Relaxed structures: amorphous Mg50Al40Si10 oxide

A learned potential made each cell by melting and quenching, and DFT then relaxed it at 0 K.

A cell of the glass, with its volume free (Al18Mg22O57Si4), relaxed in r2SCAN+rVV10:
101
Lattice="10.4875 0 0 0 10.4875 0 0 0 10.4875" pbc="T T T"
O 10.312 7.818 0.295
O 3.684 8.411 0.268
Mg 2.565 1.878 0.48
Al 7.44 2.624 0.485
O 6.643 4.295 0.553
Mg 6.804 8.149 0.563
O 9.036 3.385 0.686
O 7.904 6.568 0.728
Al 3.415 6.683 0.662
Mg 10.314 9.793 0.82
O 1.157 3.224 0.886
O 4.142 3.224 0.88
O 4.134 0.731 1.254
Al 5.188 4.416 1.532
O 1.913 6.496 1.57
Si 0.336 7.025 1.637
Al 4.136 9.476 1.668
Mg 8.403 5.07 1.811
O 4.456 5.936 1.885
O 7.149 1.749 1.998
Mg 10.205 2.344 1.953
O 9.623 0.556 2.134
O 5.685 8.798 2.064
O 10.199 5.623 2.241
Mg 1.634 4.493 2.347
Al 4.311 2.179 2.585
O 0.338 8.26 2.661
Al 8.065 0.453 2.879
O 3.035 9.238 2.991
O 2.698 2.816 3.074
O 5.401 3.659 3.101
O 7.96 9.227 3.325
O 0.101 3.265 3.622
Al 6.426 8.429 3.586
O 8.212 4.547 3.748
O 6.456 6.684 3.744
Mg 1.999 7.667 3.787
O 4.576 0.984 3.917
Mg 4.75 5.678 3.889
Mg 7.023 2.974 4
Al 10.067 4.974 4.204
O 1.445 5.455 4.213
Al 3.137 10.465 4.218
Al 1.507 2.403 4.313
Mg 9.73 8.664 4.265
O 7.699 1.163 4.512
O 1.594 0.702 4.552
O 9.331 6.719 4.634
Al 7.734 6.015 4.672
O 3.741 7.155 4.719
O 5.7 8.958 5.13
O 0.974 8.313 5.296
O 4.063 4.445 5.427
Mg 5.62 0.57 5.593
Al 2.305 4.777 5.619
Si 4.298 8.291 5.723
O 9.519 10.154 5.705
O 3.421 9.678 5.813
O 6.332 3.022 5.884
O 1.677 3.152 5.879
Si 8.41 0.78 5.989
O 9.772 4.787 6.146
Mg 0.983 10.032 6.077
O 7.181 5.936 6.318
Mg 0.341 6.816 6.262
Si 4.832 3.349 6.392
O 4.196 1.84 6.571
O 8.945 2.11 6.75
O 7.126 0.349 6.939
O 1.837 5.718 6.938
Mg 0.076 3.19 6.988
O 4.467 7.577 7.214
Al 8.648 5.615 7.261
Mg 5.698 6.006 7.544
O 1.496 0.488 7.715
Mg 7.319 2.894 7.726
Al 3.199 1.022 7.803
O 5.03 4.135 7.82
O 9.51 7.029 7.791
Mg 2.82 6.683 8.151
O 7.891 4.681 8.569
O 4.023 10.156 8.593
O 1.521 7.948 8.698
Mg 7.701 0.102 8.864
O 0.164 2.634 8.866
Mg 5.143 8.568 8.883
Al 0.394 0.897 9.07
O 3.372 2.09 9.171
Al 0.092 7.064 9.188
O 6.137 6.844 9.266
Mg 3.902 3.892 9.435
O 6.869 1.909 9.473
Mg 2.408 9.415 9.512
O 9.479 10.464 9.501
O 0.191 5.411 9.68
O 3.512 5.752 9.694
Mg 5.119 0.819 9.918
Al 7.224 5.644 9.916
O 6.387 9.653 9.897
Al 0.023 3.801 10.152
O 1.392 0.321 10.478

A cell of the glass, with its volume free (Al16Mg21O55Si5), relaxed in r2SCAN+rVV10:
97
Lattice="10.2963 0 0 0 10.2963 0 0 0 10.2963" pbc="T T T"
Mg 7.782 8.068 0.156
O 5.834 7.936 0.294
Al 9.643 0.005 0.365
O 3.202 2.408 0.353
O 3.484 9.811 0.408
Si 5.143 6.449 0.527
O 3.56 6.723 0.672
O 0.939 0.451 0.837
O 8.982 6.571 0.886
Al 7.642 2.327 1.063
O 1.119 7.761 1.108
Mg 9.631 4.745 1.208
O 1.306 4.465 1.367
O 8.904 9.162 1.458
O 5.38 1.977 1.824
O 5.871 5.939 1.889
Al 9.91 7.706 1.909
Al 3.654 2.248 2.009
O 8.483 3.492 2.071
Mg 2.644 7.298 2.309
Al 1.572 0.06 2.412
O 7.763 1.157 2.532
Si 1.88 4.425 2.879
O 3.366 3.707 2.988
O 2.888 1.095 3.081
O 2.133 8.918 3.222
Al 6.183 1.475 3.291
Al 5.935 6.998 3.322
Mg 8.534 9.746 3.323
Mg 9.429 2.156 3.499
O 0.279 0.496 3.603
Mg 7.561 4.317 3.579
O 2.057 5.875 3.566
O 7.247 8.142 3.616
O 4.347 7.568 3.726
O 9.79 8.102 3.712
O 0.847 3.507 3.774
O 9.242 5.609 3.772
Mg 3.843 9.509 3.979
O 5.52 0.133 4.13
O 6.16 2.946 4.302
Al 8.461 7.063 4.416
O 6.673 5.808 4.467
Mg 4.343 3.552 4.715
Mg 0.9 9.039 4.771
Mg 2.059 1.321 4.918
Al 10.078 4.494 4.855
O 8.745 3.384 4.97
Mg 3.257 6.537 4.979
O 8.339 0.749 5.232
O 2.673 9.82 5.662
Mg 6.556 10.162 5.687
O 4.312 5.133 5.806
O 0.583 1.864 6.048
Al 6.012 5.459 6.049
O 3.386 2.426 6.068
Mg 7.308 2.678 6.051
O 8.356 7.143 6.162
Si 9.597 0.922 6.3
O 0.744 4.883 6.254
O 10.111 9.655 6.504
O 2.477 7.327 6.606
O 5.903 1.408 6.741
O 5.821 6.953 6.924
Mg 1.701 3.281 7.088
Si 4.409 1.807 7.244
O 6.723 4.276 7.158
O 7.092 9.223 7.235
Al 1.387 6.114 7.33
Si 7.278 7.624 7.284
Al 2.927 9.234 7.347
O 8.83 1.672 7.613
Mg 4.085 6.388 7.945
O 3.625 0.595 7.983
Al 0.021 8.818 8.065
O 0.217 7.079 8.18
O 2.423 5.098 8.331
O 4.633 2.947 8.394
Mg 7.543 0.345 8.515
O 3.992 8.309 8.53
O 1.588 9.399 8.568
O 7.725 7.115 8.734
O 1.132 2.43 8.814
Al 6.015 4.033 8.776
Al 9.686 2.584 9.019
Mg 9.223 6.061 9.195
O 9.134 9.467 9.188
O 9.499 4.222 9.537
O 5.307 5.507 9.466
O 6.081 0.203 9.706
Mg 2.268 0.844 9.655
Al 4.88 9.247 9.819
Mg 2.12 3.907 9.916
O 6.711 3.03 10.017
Mg 5.069 1.82 10.113
Mg 2.403 8.224 10.058
O 8.876 1.555 10.279

A cell of the glass, with its volume free (Al18Mg22O57Si4), relaxed in r2SCAN+rVV10:
101
Lattice="10.4241 0 0 0 10.4241 0 0 0 10.4241" pbc="T T T"
Al 5.616 2.423 0.134
O 1.276 4.106 0.142
Mg 2.64 5.469 0.191
O 4.936 7.024 0.276
O 5.808 4.153 0.438
O 1.77 1.539 0.456
O 3.52 9.813 0.749
O 8.99 0.86 0.832
Al 7.284 0.095 0.856
O 1.982 7.145 1.025
O 0.909 9.682 0.97
Mg 7.649 4.572 1.074
Si 2.189 0.184 1.267
Al 1.752 3.011 1.413
O 9.457 5.404 1.401
Mg 8.446 7.119 1.427
O 6.025 1.255 1.548
Mg 5.255 5.639 1.645
Mg 3.862 8.01 1.627
O 7.736 9.019 1.748
O 3.159 4.038 1.792
Mg 9.673 9.661 2.053
Al 9.114 2.061 2.155
O 6.984 6.057 2.318
O 10.079 7.737 2.348
O 0.284 2.809 2.41
Si 1.156 7.184 2.493
O 7.991 3.362 2.576
Mg 4.623 0.252 2.737
O 2.646 0.732 2.743
O 4.039 6.29 3.047
Mg 10.042 4.572 3.074
O 1.283 5.638 3.078
O 4.953 8.8 3.064
O 8.427 0.904 3.3
Al 2.933 4.975 3.273
Mg 6.719 2.075 3.494
O 1.978 8.171 3.518
Mg 6.824 8.271 3.453
O 0.025 10.12 3.895
Mg 7.208 5.103 3.995
O 5.356 0.997 4.381
Mg 3.846 7.821 4.449
Mg 1.806 0.746 4.478
O 3.132 3.931 4.595
Si 9.027 0.192 4.772
O 9.14 4.715 4.833
O 7.549 6.912 4.789
Al 0.747 8.753 4.91
O 7.625 9.707 4.911
O 6.762 3.424 5.074
O 0.133 7.214 5.276
O 9.101 1.673 5.506
Al 9.103 6.393 5.517
O 1.381 2.229 5.622
Al 6.069 10.366 5.562
Al 8.42 3.283 5.668
O 2.123 9.554 5.737
O 5.4 8.74 5.826
Si 2.442 3.423 5.95
O 9.903 9.812 6.143
O 3.573 6.908 6.297
Mg 7.103 7.781 6.542
Mg 5.512 2.792 6.617
O 1.657 4.735 6.665
O 6.24 0.928 7.02
Mg 0.059 1.451 6.995
O 3.592 2.912 6.961
O 8.528 6.529 7.151
Al 4.53 8.084 7.193
O 8.843 3.441 7.334
Al 2.526 6.094 7.477
Al 2.115 9.249 7.486
O 7.733 9.14 7.745
Mg 0.132 4.201 7.773
Al 9.513 9.532 7.914
O 3.787 9.436 8.029
O 6.291 3.897 8.072
O 5.71 7.218 8.146
O 1.869 7.593 8.183
Al 7.232 0.311 8.366
O 9.004 0.781 8.383
O 0.883 2.537 8.41
O 0.905 10.134 8.367
Al 7.747 3.149 8.693
Mg 2.784 2.955 8.801
O 3.323 5.167 8.817
Al 8.967 6.832 8.786
Mg 5.322 5.277 8.985
O 10.259 5.668 9.026
O 9.711 8.338 9.23
Mg 4.389 0.044 9.535
O 6.93 1.721 9.531
Mg 0.105 1.169 9.693
O 4.173 1.949 9.755
Al 6.239 7.825 9.753
Mg 1.081 8.297 9.925
O 6.325 9.679 9.882
O 7.651 6.766 9.998
O 8.72 3.617 10.079
Al 10.086 4.661 10.416

A cell of the glass, with its volume free (Al18Mg22O57Si4), relaxed in r2SCAN+rVV10:
101
Lattice="10.3743 0 0 0 10.3743 0 0 0 10.3743" pbc="T T T"
O 0.747 2.436 0.12
O 5.454 6.088 0.11
O 7.633 7.708 0.542
O 5.655 0.989 0.624
Mg 9.588 3.971 0.569
Si 6.666 5.103 0.648
O 6.125 3.559 0.743
O 4.847 8.841 0.728
O 10.253 7.708 0.795
Si 2.038 3.113 0.878
O 2.093 9.35 0.975
Mg 9.578 1.305 1.109
Al 0.334 9.426 1.23
O 3.025 1.952 1.554
O 8.923 9.748 1.558
Al 8.679 6.749 1.753
Mg 6.039 7.553 1.802
Mg 4.733 2.887 1.948
O 9.806 5.422 1.906
Mg 3.348 8.21 1.961
Al 2.426 0.406 2.08
O 7.096 5.796 2.087
O 8.963 2.7 2.202
O 1.509 3.932 2.17
Mg 5.398 0.043 2.395
O 0.7 0.473 2.372
O 2.421 6.446 2.412
Al 0.974 5.517 2.706
O 4.558 4.551 2.899
O 4.632 7.167 3.133
O 6.502 9.044 3.139
Al 8.236 9.286 3.125
O 3.579 9.941 3.081
O 8.718 7.584 3.347
O 5.644 1.811 3.4
Si 3.692 5.839 3.358
Mg 7.631 2.17 3.595
Mg 9.632 3.816 3.649
O 8.598 0.356 4.112
Mg 0.206 0.916 4.219
O 7.826 4.051 4.339
O 0.264 5.411 4.322
Mg 5.923 4.488 4.402
O 2.9 1.872 4.713
Mg 8.162 6.038 4.661
Mg 5.684 7.955 4.663
O 3.148 5.519 4.821
Al 4.624 1.881 4.903
O 1.218 9.948 5.141
Mg 3.158 10.082 5.059
O 10.372 2.634 5.161
O 6.245 6.193 5.337
Mg 2.013 3.35 5.698
O 5.209 3.257 5.781
Al 0.348 6.084 5.945
O 4.133 8.4 5.879
Mg 8.085 0.012 5.955
O 4.889 0.508 5.959
O 1.286 7.548 6.137
O 6.889 8.887 6.23
O 7.698 1.886 6.442
O 9.043 6.436 6.383
Mg 3.106 6.672 6.414
Si 0.772 9.071 6.422
O 9.514 9.095 6.495
Al 9.363 2.533 6.626
Al 5.269 9.403 6.816
O 1.474 5.081 6.858
Al 6.355 2.867 7.056
Al 5.992 5.875 7.088
Al 8.358 7.967 7.316
O 6.884 4.434 7.502
O 9.918 1.17 7.611
O 9.623 3.857 7.695
O 4.376 5.965 7.733
O 1.571 9.595 7.729
O 2.007 2.729 7.802
O 7.056 6.948 8.036
Al 0.914 4.091 8.211
Mg 8.448 5.359 8.243
O 5.101 9.248 8.55
Mg 1.302 1.014 8.584
O 5.642 2.225 8.569
O 8.01 9.438 8.74
Mg 3.678 2.447 8.81
O 9.596 7.392 8.782
Al 8.959 0.537 8.891
Mg 2.527 9.016 9.304
O 3.225 0.588 9.436
Mg 3.691 5.704 9.549
O 2.291 7.122 9.55
Mg 6.102 7.781 9.495
O 0.525 5.009 9.678
Al 0.6 6.747 9.736
O 8.251 1.756 9.928
Al 8.915 8.567 10.049
Al 4.762 10.249 9.961
O 10.242 10.157 9.953
Al 6.574 2.195 10.083
O 3.122 3.839 10.231
O 8.033 4.963 10.16

A cell of the glass, with its volume free (Al16Mg21O55Si5), relaxed in r2SCAN+rVV10:
97
Lattice="10.2544 0 0 0 10.2544 0 0 0 10.2544" pbc="T T T"
O 3.898 8.001 0.093
Mg 9.967 9.564 0.134
O 7.14 2.692 0.184
Al 2.204 7.517 0.226
O 3.902 3.687 0.295
O 5.757 5.817 0.402
Al 0.796 4.643 0.492
O 9.79 0.92 1.039
Al 7.447 5.89 1.034
O 7.163 9.242 1.124
O 1.33 3.15 1.353
Al 5.085 4.498 1.364
O 10 5.457 1.693
O 9.603 8.321 1.706
Mg 3.156 2.614 1.812
O 1.906 7.232 1.927
Mg 5.359 10.047 1.933
Al 7.118 2.623 2.122
O 7.216 4.557 2.153
O 5.302 3.003 2.281
Si 8.09 8.561 2.274
O 3.435 0.687 2.366
Al 0.262 6.994 2.425
O 7.515 7.018 2.403
Mg 0.03 1.977 2.469
O 4.562 5.562 2.795
O 6.529 1.034 3.003
O 8.616 2.673 3.162
Mg 9.114 4.58 3.274
Mg 3.174 7.641 3.349
O 4.983 8.615 3.288
O 3.201 3.421 3.735
O 8.162 9.227 3.749
Si 2.612 0.336 3.761
O 1.162 1.172 3.842
Mg 6.493 5.699 3.75
Mg 4.943 2.005 3.957
Si 3.727 4.906 4.051
O 10.085 6.746 4.139
O 2.091 9.098 4.056
O 2.535 5.957 4.38
Al 7.347 0.628 4.546
O 0.391 4.04 4.509
Si 5.53 8.459 4.802
O 3.513 1.036 4.94
Mg 1.859 2.671 4.936
O 7.952 4.898 4.938
Al 0.906 5.648 5.065
O 6.52 7.181 5.074
Mg 0.281 9.995 5.13
O 4.809 4.84 5.26
Mg 8.582 7.697 5.262
Mg 9.285 2.809 5.407
O 8.784 0.965 5.514
O 6.168 2.035 5.52
O 6.244 9.743 5.468
O 4.218 7.962 5.666
O 9.556 8.874 6.407
O 0.89 2.336 6.544
Mg 5.488 3.49 6.583
Si 7.948 5.059 6.557
Mg 5.21 6.35 6.551
O 1.727 9.971 6.638
O 0.986 5.6 6.78
Al 3.115 8.858 6.764
Mg 5.434 0.668 6.853
O 8.459 6.545 7.014
O 8.808 3.817 7.179
O 6.506 4.962 7.271
Mg 8.71 0.133 7.375
Al 1.411 1.097 7.638
Mg 0.584 3.918 7.617
O 2.215 7.62 7.578
O 4.188 9.782 7.752
O 2.609 4.072 7.933
Mg 0.601 8.675 7.869
Al 2.395 5.892 7.982
O 5.04 2.446 8.242
O 4.198 6.126 8.178
O 7.023 0.529 8.385
O 10.227 0.643 8.527
Al 8.031 7.155 8.614
O 6.361 7.821 8.876
Al 3.492 3.038 8.973
O 2.447 1.558 9.075
O 8.666 8.722 9.1
Mg 8.321 3.866 9.227
Al 6.106 1.667 9.449
O 10.229 3.715 9.477
Al 4.967 6.91 9.508
Mg 3.461 9.885 9.548
Al 6.893 9.406 9.596
O 8.249 5.825 9.739
O 1.706 5.929 9.779
O 1.461 8.942 9.791
Mg 0.561 1.909 10.055
O 5.324 0.294 10.253

A cell of the glass, with its volume free (Al18Mg22O57Si4), relaxed in r2SCAN+rVV10:
101
Lattice="10.4915 0 0 0 10.4915 0 0 0 10.4915" pbc="T T T"
O 3.632 4.9 0.047
Al 10.23 6.021 0.028
O 7.544 2.169 0.054
Mg 7.206 6.176 0.138
O 8.899 7.228 0.057
Al 8.8 8.974 0.102
O 10.278 2.484 0.423
Al 4.805 8.589 0.358
O 4.823 1.663 0.722
Mg 2.424 6.44 0.772
O 3.149 8.319 0.926
O 8.114 4.522 1.003
Mg 10.066 0.708 1.31
Al 6.307 2.245 1.326
Al 3.184 1.309 1.446
O 0.627 5.454 1.444
O 5.85 8.88 1.738
Mg 3.875 4.141 1.813
O 8.873 9.578 1.757
O 2.537 2.793 2.101
Mg 0.668 3.473 2.112
Al 2.235 9.239 2.129
O 6.889 6.339 2.227
O 1.185 0.167 2.26
O 5.763 3.695 2.302
Al 7.227 4.691 2.455
O 3.264 5.867 2.545
Mg 7.155 10.051 2.533
O 3.654 10.457 2.582
O 7.068 1.457 2.737
O 1.133 8.103 2.921
Al 6.218 7.706 2.974
O 9.908 1.761 3.084
Mg 0.959 6.163 3.325
Mg 9.476 8.44 3.386
Al 8.358 2.153 3.729
Al 0.641 0.579 3.927
O 7.889 3.892 3.886
O 0.434 4.358 3.944
O 7.373 8.652 3.966
Si 3.78 6.105 4.061
O 5.022 7.2 4.173
Al 3.862 0.171 4.296
Mg 5.696 3.346 4.449
O 9.847 6.916 4.642
O 4.293 4.708 4.68
O 10.11 9.816 4.728
O 2.467 6.687 4.842
Mg 9.26 5.005 4.94
O 2.302 10.043 4.85
Mg 1.287 8.36 4.987
O 1.265 1.772 5.058
O 4.49 1.802 5.088
O 5.129 9.868 5.243
O 8.113 1.495 5.333
Al 1.012 3.437 5.296
Mg 6.07 8.194 5.614
Mg 8.437 10.045 5.784
O 10.01 3.449 6.325
Al 5.107 0.726 6.401
O 6.017 3.756 6.4
O 2.114 4.147 6.404
Mg 2.007 0.709 6.48
Mg 4.03 3.7 6.514
O 8.073 5.443 6.495
Mg 9.074 7.181 6.572
Al 8.844 2.229 6.744
Mg 2.316 6.088 6.67
O 7.627 8.587 6.824
O 0.323 6.306 7.232
O 2.281 8.043 7.287
O 3.672 0.463 7.381
Si 7.131 4.433 7.362
O 5.3 7.851 7.509
O 6.328 0.4 7.569
O 8.999 0.7 7.666
O 10.241 8.886 7.775
Mg 0.29 4.487 7.893
Mg 3.725 9.071 7.885
O 7.922 3.084 7.982
O 3.741 5.497 8.035
O 0.956 0.881 8.087
Al 0.895 7.623 8.239
Al 6.48 9.163 8.218
Si 10.231 10.378 8.405
O 4.122 2.974 8.516
O 6.551 5.301 8.63
Al 5.183 6.417 8.573
Mg 7.464 1.076 8.975
O 1.718 3.866 9.082
Si 3.293 4.232 9.113
Mg 4.144 1.078 9.318
O 9.608 4.732 9.446
O 4.87 9.609 9.407
O 7.531 9.568 9.565
Mg 1.279 2.068 9.683
O 1.077 6.984 9.828
O 10.044 10.178 10.008
O 5.481 7.092 10.156
O 2.525 0.856 10.402
Al 8.864 3.412 10.378
